Computed properties of Ba4P2IBr (P2/m)

This crystal was derived from Sr4P2ClBr (P2/m; itself a constructed crystal) by replacing Sr by Ba, then replacing Cl by I.

Method
Our DFT code relaxed the cell in r2SCAN, with our DFT code's soft PAW datasets, plane waves to 500 eV, Gaussian smearing of 0.02 eV. That geometry also served for the hybrid HSE06 (our DFT code). A copy was also relaxed with PBEsol (our DFT code).

Computing times, on virtual CPUs of a shared AMD EPYC server
Method | k-points | One run
r2SCAN (our DFT code) | 3×5×3 | 44 s on 1 CPU
PBEsol (our DFT code) | 3×5×3 | 24 s on 1 CPU
r2SCAN+D4 (our DFT code) | 3×5×3 | 20 s on 1 CPU
mTASK (VASP) | 3×5×3 | not given
DD-r2SCANH (VASP) | 2×3×2 | not given
HSE06 (our DFT code) | 2×3×2 | 50 s on 1 CPU
One run is the wall time to compute the 8-atom cell from scratch, at fixed geometry with those k-points, plus any analysis of its bands, orbitals and charges, which differs between methods. One run of DD-r2SCANH (VASP) leaves out the run for its permittivity.

Spin-orbit coupling is left out of the properties listed below, though the crystal holds I. The formation energy's elemental references include the Br2 molecule, the I2 molecule and orthorhombic P.

Properties
Band gap (eV): r2SCAN gives 1.50, HSE06 gives 1.92, PBEsol gives 1.08
Formation energy (eV/atom): r2SCAN gives −1.830, PBEsol gives −1.593
Volume per atom (Å³): r2SCAN gives 39.34, PBEsol gives 37.43
Mean static permittivity: r2SCAN gives 13.1
Bulk modulus (GPa): PBEsol gives 29
Long-wavelength refractive index: r2SCAN gives 2.26

In r2SCAN the gap is nearly direct; the valence edge is mainly P p; the conduction edge is mainly Ba d. mTASK in the program VASP disagrees on the band gap, giving 2.83 eV. The hybrid DD-r2SCANH in the program VASP disagrees on the band gap, giving 2.49 eV.

Stability
At 0 K, r2SCAN finds no imaginary vibration at the zone centre.

Structure
The crystal is monoclinic (P2/m). Its primitive cell in POSCAR format:
Ba4P2IBr
1.0
8.1949 0 0
0 4.7318 0
-2.7357 0 8.1164
P I Br Ba
2 1 1 4
Direct
0 0 0
0.5 0.5 0
0.5 0 0.5
0 0.5 0.5
0.2612 0 0.7931
0.7388 0 0.2069
0.2317 0.5 0.204
0.7683 0.5 0.796